Relaxed structures: Fm-3m Rh2P(110) on Cmcm NiB(111)

3 cells of Rh2P(110) on 4 of NiB(111), with [1-10] along [1-10]; the film is strained by +1.4% and −3.1% in the plane and +0.2% along its normal. The learned potential PET-MAD placed the film on the substrate, for up to three pairs of terminations. DFT then relaxed up to 6 Å on each side of the interface, with the rest of the substrate held and the rest of the film rigid, and the same atoms of each slab alone.

The interface (48 B, 48 Ni, 18 P and 36 Rh atoms), relaxed in r2SCAN+rVV10:
150
Lattice="3.9307 0 0 0.3718 16.0274 0 0 0 35.84" pbc="T T F"
B 0.738 1.621 6.876
B 1.814 5.628 6.876
B 2.889 9.634 6.876
B 3.965 13.641 6.876
Ni 0.81 3.685 7.055
Ni 1.885 7.692 7.055
Ni 2.961 11.699 7.055
Ni 4.037 15.705 7.055
B 1.713 0.248 7.323
B 2.788 4.255 7.323
B 3.864 8.262 7.323
B 1.009 12.269 7.323
Ni 2.764 2.09 7.362
Ni 3.84 6.097 7.362
Ni 0.985 10.104 7.362
Ni 2.061 14.111 7.362
B 1.872 3.424 8.758
B 2.948 7.431 8.758
B 4.023 11.438 8.758
B 1.168 15.444 8.758
Ni 0.803 1.531 8.995
Ni 1.878 5.538 8.995
Ni 2.954 9.545 8.995
Ni 4.03 13.552 8.995
Ni 3.829 3.932 9.395
Ni 0.974 7.939 9.395
Ni 2.05 11.946 9.395
Ni 3.125 15.953 9.395
B 2.792 2.07 9.505
B 3.868 6.077 9.505
B 1.013 10.083 9.505
B 2.088 14.09 9.505
B 1.859 1.225 10.794
B 2.934 5.232 10.794
B 4.01 9.238 10.794
B 1.155 13.245 10.794
Ni 1.869 3.361 10.929
Ni 2.945 7.368 10.929
Ni 4.02 11.375 10.929
Ni 1.165 15.382 10.929
Ni 3.852 1.735 11.353
Ni 0.997 5.742 11.353
Ni 2.072 9.749 11.353
Ni 3.148 13.755 11.353
B 3.856 3.882 11.51
B 1.001 7.888 11.51
B 2.076 11.895 11.51
B 3.152 15.902 11.51
B 2.93 3.038 12.78
B 4.006 7.044 12.78
B 1.151 11.051 12.78
B 2.226 15.058 12.78
Ni 1.859 1.177 12.937
Ni 2.934 5.184 12.937
Ni 4.01 9.191 12.937
Ni 1.155 13.198 12.937
Ni 0.994 3.544 13.334
Ni 2.069 7.57 13.315
Ni 3.145 11.575 13.357
Ni 4.224 15.573 13.373
B 3.87 1.685 13.507
B 1.013 5.676 13.49
B 2.086 9.723 13.501
B 3.153 13.72 13.537
B 1.142 8.867 14.749
B 2.938 0.877 14.802
B 3.992 4.828 14.768
Ni 4.017 6.965 14.824
B 2.238 12.871 14.819
Ni 2.947 2.996 14.866
Ni 1.165 11.012 14.941
Ni 2.248 15.022 14.971
Ni 0.995 1.389 15.346
Ni 2.056 5.336 15.334
Ni 3.147 9.374 15.313
B 2.038 7.487 15.421
Ni 4.223 13.406 15.42
B 0.989 3.473 15.488
B 4.237 15.553 15.546
B 3.144 11.536 15.563
Ni 2.932 0.877 16.842
B 1.172 6.668 16.805
Ni 4.02 4.808 16.854
Ni 1.192 8.796 16.852
B 2.285 10.637 16.878
B 3.294 14.73 16.897
Ni 3.161 7.208 17.038
Ni 2.225 12.874 16.962
Ni 1.984 3.259 17.196
Ni 0.359 11.162 17.297
Ni 1.371 15.29 17.334
B 3.191 9.161 17.448
B 0.988 1.473 17.605
B 2.1 5.392 17.589
B 3.928 2.933 17.704
B 4.205 13.374 17.666
Rh 3.428 15.063 19.137
Rh 3.159 1.714 19.262
Rh 3.175 4.412 19.254
Rh 3.316 12.431 19.343
P 1.135 0.34 19.402
Rh 3.275 9.777 19.364
P 1.174 5.783 19.511
Rh 3.188 7.07 19.473
P 1.328 11.109 19.451
Rh 1.166 1.724 21.256
P 3.146 3.061 21.291
Rh 1.205 4.38 21.302
Rh 1.32 9.732 21.324
Rh 1.372 12.421 21.332
P 3.37 13.746 21.288
Rh 1.445 15.06 21.251
Rh 1.248 7.08 21.398
P 3.252 8.417 21.351
P 1.113 0.391 23.243
Rh 3.109 1.722 23.228
Rh 3.421 15.086 23.224
Rh 3.17 4.395 23.251
P 1.226 5.72 23.285
Rh 3.212 7.067 23.286
Rh 3.293 9.75 23.264
P 1.349 11.081 23.274
Rh 3.338 12.417 23.259
Rh 1.14 1.723 25.203
P 3.133 3.059 25.201
Rh 1.194 4.392 25.203
Rh 1.264 7.066 25.203
P 3.256 8.402 25.201
Rh 1.318 9.735 25.203
Rh 1.388 12.408 25.203
P 3.38 13.744 25.201
Rh 1.442 15.077 25.203
P 1.106 0.388 27.148
Rh 3.097 1.717 27.122
Rh 3.169 4.4 27.121
P 1.23 5.731 27.148
Rh 3.221 7.059 27.122
Rh 3.293 9.743 27.121
P 1.354 11.073 27.148
Rh 3.345 12.402 27.122
Rh 3.417 15.085 27.121
Rh 1.146 1.713 29.029
P 3.135 3.059 29.03
Rh 1.192 4.402 29.028
Rh 1.27 7.055 29.029
P 3.259 8.402 29.03
Rh 1.316 9.745 29.028
Rh 1.394 12.398 29.029
P 3.383 13.744 29.03
Rh 1.44 15.087 29.028

The strained slab of Fm-3m Rh2P(110) alone (18 P and 36 Rh atoms), relaxed in r2SCAN+rVV10:
54
Lattice="3.9307 0 0 0.3718 16.0274 0 0 0 23.04" pbc="T T F"
P 1.126 0.398 6.685
Rh 3.115 1.748 6.701
Rh 3.191 4.391 6.701
P 1.25 5.741 6.685
Rh 3.239 7.091 6.701
Rh 3.315 9.733 6.701
P 1.374 11.083 6.685
Rh 3.364 12.433 6.701
Rh 3.439 15.076 6.701
Rh 1.16 1.736 8.612
P 3.153 3.069 8.6
Rh 1.216 4.403 8.612
Rh 1.284 7.079 8.612
P 3.277 8.412 8.6
Rh 1.34 9.745 8.612
Rh 1.408 12.421 8.612
P 3.402 13.754 8.6
Rh 1.464 15.087 8.612
P 1.126 0.398 10.549
Rh 3.118 1.734 10.543
Rh 3.188 4.404 10.543
P 1.25 5.74 10.549
Rh 3.242 7.077 10.543
Rh 3.312 9.746 10.543
P 1.374 11.083 10.549
Rh 3.366 12.419 10.543
Rh 3.436 15.089 10.543
Rh 1.16 1.734 12.488
P 3.153 3.07 12.486
Rh 1.214 4.403 12.488
Rh 1.284 7.076 12.488
P 3.277 8.412 12.486
Rh 1.338 9.745 12.488
Rh 1.408 12.419 12.488
P 3.4 13.755 12.486
Rh 1.462 15.088 12.488
P 1.126 0.399 14.433
Rh 3.117 1.727 14.407
Rh 3.189 4.411 14.406
P 1.25 5.741 14.433
Rh 3.241 7.07 14.407
Rh 3.313 9.753 14.406
P 1.374 11.084 14.433
Rh 3.365 12.412 14.407
Rh 3.437 15.096 14.406
Rh 1.166 1.724 16.314
P 3.155 3.07 16.315
Rh 1.212 4.413 16.313
Rh 1.29 7.066 16.314
P 3.279 8.412 16.315
Rh 1.336 9.755 16.313
Rh 1.414 12.408 16.314
P 3.403 13.755 16.315
Rh 1.46 15.098 16.313
